Relaxed point defects in Co3Se4 (Fd-3m)

Each is one defect in a periodic cell, named by the atoms that it adds and removes. Nearby atoms may have rearranged, and its site needn't be the most stable one. Unless it was free, the lattice is the bulk crystal's, which may come from another functional.

One Co vacancy (Co29Se40, net moment 1.1 μB), relaxed in r2SCAN:
69
Lattice="-9.9837 0 0 4.9919 9.9837 4.9919 -4.9919 4.9919 -9.9837" pbc="T T T"
Se -7.592 5.111 -9.864
Se -9.88 5.111 -7.607
Se -7.592 7.368 -7.607
Co -7.473 4.985 -7.481
Co -9.999 7.494 -7.481
Co -12.473 9.97 -7.479
Se -5.113 4.869 -7.364
Se -12.358 7.611 -7.365
Se -10.104 9.864 -7.371
Co -11.236 3.746 -6.248
Co -6.236 8.728 -6.242
Se -5.109 2.613 -5.11
Se -7.368 4.875 -5.112
Se -10.103 7.605 -5.111
Se -2.379 9.865 -5.109
Se -5.112 12.6 -5.109
Co -7.486 2.497 -4.991
Co -4.998 4.983 -5.006
Co -2.488 7.494 -5.006
Co -9.986 9.985 -4.993
Co -7.481 12.494 -5.001
Se -2.613 5.108 -4.884
Se -4.872 7.367 -4.881
Se -7.604 10.093 -4.877
Se -9.867 12.372 -4.875
Co -8.733 6.239 -3.745
Co -3.746 11.233 -3.745
Se -7.605 2.379 -2.603
Se -4.875 5.107 -2.605
Se -2.614 7.37 -2.607
Se 0.118 10.094 -2.613
Se -7.608 12.369 -2.617
Co -9.99 2.505 -2.482
Co -2.494 4.99 -2.497
Co -4.991 7.487 -2.497
Co -7.488 9.984 -2.497
Co -0.008 12.494 -2.49
Se -2.376 2.613 -2.376
Se -10.101 4.875 -2.377
Se -7.37 7.604 -2.379
Se -5.109 9.867 -2.38
Se -2.377 12.599 -2.379
Co -6.244 3.741 -1.24
Co -1.248 8.736 -1.248
Se -0.121 2.619 -0.124
Se -2.377 4.873 -0.117
Se -5.109 7.605 -0.116
Se -7.37 9.868 -0.117
Co -2.481 2.502 -0.006
Co -0.008 4.977 -0.006
Co -7.488 7.487 0.001
Co -4.991 9.985 0.001
Se -4.888 2.377 0.12
Se -7.608 5.103 0.121
Se 0.118 7.377 0.118
Se -2.614 10.101 0.111
Se -4.875 12.365 0.109
Co -3.746 6.238 1.249
Co 1.25 11.233 1.249
Se 0.117 5.099 2.379
Se 2.38 7.378 2.381
Se -4.872 10.105 2.385
Co -0.002 7.487 2.497
Co -2.488 9.977 2.51
Se -2.379 7.606 2.613
Se -0.119 9.867 2.615
Co 3.748 8.744 3.746
Se -2.375 9.86 4.869
Co -0.015 9.977 4.985
